Relaxed structures from a DFT study of MoI2 adsorbed on Si-terminated tetragonal MoSi2(112)

They can include metastable forms and reference structures, such as a clean host or a free molecule. Learned potentials proposed many of the starting structures, and made any amorphous part.

A slab (I2Mo25Si60), relaxed in rev-vdW-DF2 with the first 48 atoms held:
87
Lattice="12.8556 0 0 -3.222 9.6417 0 0 0 25" pbc="T T F"
Si 3.178 3.18 6
Si 9.606 3.18 6
Si -0.039 6.394 6
Si 6.389 6.394 6
Si 3.172 9.608 6
Si 9.6 9.608 6
Si 5.609 2.397 6.673
Si 12.036 2.397 6.673
Si 2.392 5.611 6.673
Si 8.82 5.611 6.673
Si -0.825 8.825 6.673
Si 5.603 8.825 6.673
Mo 1.581 1.583 7.321
Mo 8.009 1.583 7.321
Mo 4.793 4.797 7.321
Mo 11.22 4.797 7.321
Mo 1.576 8.011 7.321
Mo 8.004 8.011 7.321
Si 3.982 0.769 7.968
Si 10.41 0.769 7.968
Si 0.765 3.983 7.968
Si 7.193 3.983 7.968
Si 3.977 7.197 7.968
Si 10.404 7.197 7.968
Si 3.196 3.199 8.641
Si 9.624 3.199 8.641
Si -0.02 6.413 8.641
Si 6.407 6.413 8.641
Si 3.191 9.627 8.641
Si 9.619 9.627 8.641
Mo 5.597 2.385 9.289
Mo 12.024 2.385 9.289
Mo 2.38 5.599 9.289
Mo 8.808 5.599 9.289
Mo -0.836 8.813 9.289
Mo 5.591 8.813 9.289
Si 1.57 1.571 9.937
Si 7.997 1.571 9.937
Si 4.781 4.785 9.937
Si 11.209 4.785 9.937
Si 1.564 7.999 9.937
Si 7.992 7.999 9.937
Si 4 0.787 10.609
Si 10.428 0.787 10.609
Si 0.784 4.001 10.609
Si 7.212 4.001 10.609
Si 3.995 7.215 10.609
Si 10.423 7.215 10.609
Mo 6.396 6.399 11.242
Mo 3.186 3.188 11.258
Mo 9.612 3.206 11.258
Mo -0.013 6.395 11.253
Mo 3.188 9.623 11.273
Mo 9.61 9.616 11.3
Si 5.604 2.406 11.844
Si 12.013 2.413 11.846
Si 2.391 5.618 11.845
Si 8.831 5.603 11.848
Si -0.823 8.811 11.848
Si 5.604 8.824 11.85
Si 8.002 8.001 12.579
Si 1.596 1.582 12.689
Si 8.023 1.57 12.746
Si 4.799 4.783 12.715
Si 11.213 4.791 12.787
Si 1.574 7.993 12.757
Mo 4.008 0.809 13.171
Mo 10.43 0.803 13.161
Mo 0.81 4.016 13.169
Mo 7.229 4.016 13.171
Mo -2.402 7.215 13.157
Mo 4.017 7.233 13.175
Si 3.212 3.15 13.856
Si 9.627 3.172 13.859
Si -0.011 6.378 13.857
Si 6.402 6.391 13.854
Si 3.192 9.583 13.863
Si 9.554 9.515 14.012
Si -0.625 2.304 14.287
Si 5.793 2.342 14.313
Si 2.605 5.53 14.316
Si -0.721 8.807 14.305
Si 8.829 5.694 14.396
Si 5.728 8.805 14.403
Mo 7.965 7.941 15.093
I 8.917 6.04 17.043
I 6.065 8.884 17.052

A slab (I2Mo25Si60), relaxed in rev-vdW-DF2 with the first 48 atoms held:
87
Lattice="12.8556 0 0 -3.222 9.6417 0 0 0 25" pbc="T T F"
Si 3.178 3.18 6
Si 9.606 3.18 6
Si -0.039 6.394 6
Si 6.389 6.394 6
Si 3.172 9.608 6
Si 9.6 9.608 6
Si 5.609 2.397 6.673
Si 12.036 2.397 6.673
Si 2.392 5.611 6.673
Si 8.82 5.611 6.673
Si -0.825 8.825 6.673
Si 5.603 8.825 6.673
Mo 1.581 1.583 7.321
Mo 8.009 1.583 7.321
Mo 4.793 4.797 7.321
Mo 11.22 4.797 7.321
Mo 1.576 8.011 7.321
Mo 8.004 8.011 7.321
Si 3.982 0.769 7.968
Si 10.41 0.769 7.968
Si 0.765 3.983 7.968
Si 7.193 3.983 7.968
Si 3.977 7.197 7.968
Si 10.404 7.197 7.968
Si 3.196 3.199 8.641
Si 9.624 3.199 8.641
Si -0.02 6.413 8.641
Si 6.407 6.413 8.641
Si 3.191 9.627 8.641
Si 9.619 9.627 8.641
Mo 5.597 2.385 9.289
Mo 12.024 2.385 9.289
Mo 2.38 5.599 9.289
Mo 8.808 5.599 9.289
Mo -0.836 8.813 9.289
Mo 5.591 8.813 9.289
Si 1.57 1.571 9.937
Si 7.997 1.571 9.937
Si 4.781 4.785 9.937
Si 11.209 4.785 9.937
Si 1.564 7.999 9.937
Si 7.992 7.999 9.937
Si 4 0.787 10.609
Si 10.428 0.787 10.609
Si 0.784 4.001 10.609
Si 7.212 4.001 10.609
Si 3.995 7.215 10.609
Si 10.423 7.215 10.609
Mo 6.396 6.403 11.245
Mo 3.186 3.188 11.259
Mo 9.612 3.203 11.27
Mo -0.011 6.397 11.255
Mo 3.188 9.625 11.272
Mo 9.607 9.615 11.288
Si 5.607 2.403 11.846
Si 2.39 5.616 11.844
Si 12.012 2.408 11.851
Si 8.831 5.602 11.852
Si -0.824 8.815 11.85
Si 5.601 8.825 11.855
Si 8.012 7.995 12.573
Si 1.597 1.58 12.69
Si 4.792 4.788 12.716
Si 1.572 8.002 12.75
Si 8.024 1.575 12.767
Si 11.219 4.793 12.774
Mo -2.395 7.22 13.135
Mo 4.006 0.81 13.172
Mo 10.435 0.781 13.178
Mo 0.812 4.015 13.171
Mo 7.223 4.031 13.177
Mo 4.006 7.234 13.17
Si 3.203 3.164 13.858
Si 9.643 3.176 13.871
Si -0.016 6.39 13.857
Si 6.384 6.408 13.861
Si 3.188 9.6 13.862
Si 9.608 9.514 13.996
Si -0.587 2.273 14.291
Si 5.724 2.398 14.318
Si 2.565 5.562 14.317
Si 8.798 5.735 14.34
Si -0.725 8.811 14.337
Si 5.705 8.788 14.428
Mo 8.024 7.997 15.12
I 5.968 8.7 17.036
I 9.83 8.084 17.187

A slab (I2Mo25Si60), relaxed in rev-vdW-DF2 with the first 48 atoms held:
87
Lattice="12.8556 0 0 -3.222 9.6417 0 0 0 25" pbc="T T F"
Si 3.178 3.18 6
Si 9.606 3.18 6
Si -0.039 6.394 6
Si 6.389 6.394 6
Si 3.172 9.608 6
Si 9.6 9.608 6
Si 5.609 2.397 6.673
Si 12.036 2.397 6.673
Si 2.392 5.611 6.673
Si 8.82 5.611 6.673
Si -0.825 8.825 6.673
Si 5.603 8.825 6.673
Mo 1.581 1.583 7.321
Mo 8.009 1.583 7.321
Mo 4.793 4.797 7.321
Mo 11.22 4.797 7.321
Mo 1.576 8.011 7.321
Mo 8.004 8.011 7.321
Si 3.982 0.769 7.968
Si 10.41 0.769 7.968
Si 0.765 3.983 7.968
Si 7.193 3.983 7.968
Si 3.977 7.197 7.968
Si 10.404 7.197 7.968
Si 3.196 3.199 8.641
Si 9.624 3.199 8.641
Si -0.02 6.413 8.641
Si 6.407 6.413 8.641
Si 3.191 9.627 8.641
Si 9.619 9.627 8.641
Mo 5.597 2.385 9.289
Mo 12.024 2.385 9.289
Mo 2.38 5.599 9.289
Mo 8.808 5.599 9.289
Mo -0.836 8.813 9.289
Mo 5.591 8.813 9.289
Si 1.57 1.571 9.937
Si 7.997 1.571 9.937
Si 4.781 4.785 9.937
Si 11.209 4.785 9.937
Si 1.564 7.999 9.937
Si 7.992 7.999 9.937
Si 4 0.787 10.609
Si 10.428 0.787 10.609
Si 0.784 4.001 10.609
Si 7.212 4.001 10.609
Si 3.995 7.215 10.609
Si 10.423 7.215 10.609
Mo 6.396 6.402 11.245
Mo 3.185 3.188 11.259
Mo 9.612 3.203 11.269
Mo -0.011 6.398 11.254
Mo 3.188 9.625 11.271
Mo 9.607 9.616 11.289
Si 5.607 2.403 11.846
Si 2.39 5.616 11.844
Si -0.824 8.815 11.85
Si 12.012 2.409 11.851
Si 8.831 5.601 11.853
Si 5.601 8.824 11.854
Si 8.012 7.995 12.574
Si 1.598 1.579 12.691
Si 4.792 4.789 12.718
Si 1.573 8.003 12.749
Si 8.026 1.575 12.763
Si 11.218 4.793 12.773
Mo -2.395 7.22 13.135
Mo 4.007 0.811 13.172
Mo 10.435 0.781 13.178
Mo 0.811 4.017 13.171
Mo 7.224 4.03 13.177
Mo 4.006 7.235 13.17
Si 3.203 3.164 13.857
Si 9.644 3.175 13.871
Si -0.016 6.389 13.857
Si 6.385 6.408 13.862
Si 3.19 9.6 13.861
Si 9.608 9.511 13.998
Si -0.581 2.268 14.289
Si 5.729 2.395 14.318
Si 2.566 5.563 14.319
Si 8.8 5.733 14.34
Si -0.724 8.81 14.336
Si 5.705 8.789 14.428
Mo 8.023 7.995 15.121
I 5.968 8.701 17.036
I 9.83 8.062 17.189

A slab (I2Mo25Si60), relaxed in rev-vdW-DF2 with the first 48 atoms held:
87
Lattice="12.8556 0 0 -3.222 9.6417 0 0 0 25" pbc="T T F"
Si 3.178 3.18 6
Si 9.606 3.18 6
Si -0.039 6.394 6
Si 6.389 6.394 6
Si 3.172 9.608 6
Si 9.6 9.608 6
Si 5.609 2.397 6.673
Si 12.036 2.397 6.673
Si 2.392 5.611 6.673
Si 8.82 5.611 6.673
Si -0.825 8.825 6.673
Si 5.603 8.825 6.673
Mo 1.581 1.583 7.321
Mo 8.009 1.583 7.321
Mo 4.793 4.797 7.321
Mo 11.22 4.797 7.321
Mo 1.576 8.011 7.321
Mo 8.004 8.011 7.321
Si 3.982 0.769 7.968
Si 10.41 0.769 7.968
Si 0.765 3.983 7.968
Si 7.193 3.983 7.968
Si 3.977 7.197 7.968
Si 10.404 7.197 7.968
Si 3.196 3.199 8.641
Si 9.624 3.199 8.641
Si -0.02 6.413 8.641
Si 6.407 6.413 8.641
Si 3.191 9.627 8.641
Si 9.619 9.627 8.641
Mo 5.597 2.385 9.289
Mo 12.024 2.385 9.289
Mo 2.38 5.599 9.289
Mo 8.808 5.599 9.289
Mo -0.836 8.813 9.289
Mo 5.591 8.813 9.289
Si 1.57 1.571 9.937
Si 7.997 1.571 9.937
Si 4.781 4.785 9.937
Si 11.209 4.785 9.937
Si 1.564 7.999 9.937
Si 7.992 7.999 9.937
Si 4 0.787 10.609
Si 10.428 0.787 10.609
Si 0.784 4.001 10.609
Si 7.212 4.001 10.609
Si 3.995 7.215 10.609
Si 10.423 7.215 10.609
Mo 3.187 3.186 11.247
Mo 9.627 3.184 11.255
Mo -0.02 6.406 11.279
Mo 6.398 6.401 11.283
Mo 3.179 9.64 11.261
Mo 9.609 9.617 11.259
Si 12.032 2.407 11.846
Si 8.825 5.59 11.849
Si -0.829 8.829 11.842
Si 5.613 2.39 11.854
Si 2.391 5.612 11.853
Si 5.591 8.835 11.852
Si 4.784 4.803 12.571
Si 1.587 1.565 12.719
Si 1.591 8 12.738
Si 8.002 8.013 12.704
Si 8.005 1.591 12.769
Si 11.216 4.782 12.782
Mo 4.003 7.24 13.136
Mo 4.018 0.795 13.169
Mo 10.45 0.805 13.172
Mo 0.824 4.013 13.183
Mo 7.214 4.006 13.175
Mo 10.43 7.235 13.172
Si 3.208 3.163 13.865
Si 9.618 3.19 13.865
Si -0.01 6.38 13.869
Si 3.196 9.61 13.859
Si 9.624 9.575 13.859
Si 6.337 6.381 13.985
Si -0.614 2.314 14.313
Si 2.556 5.566 14.347
Si 8.812 5.695 14.305
Si -0.665 8.788 14.312
Si 5.712 8.813 14.337
Si 5.593 2.47 14.426
Mo 4.814 4.803 15.114
I 5.504 2.747 17.033
I 4.994 6.654 17.146
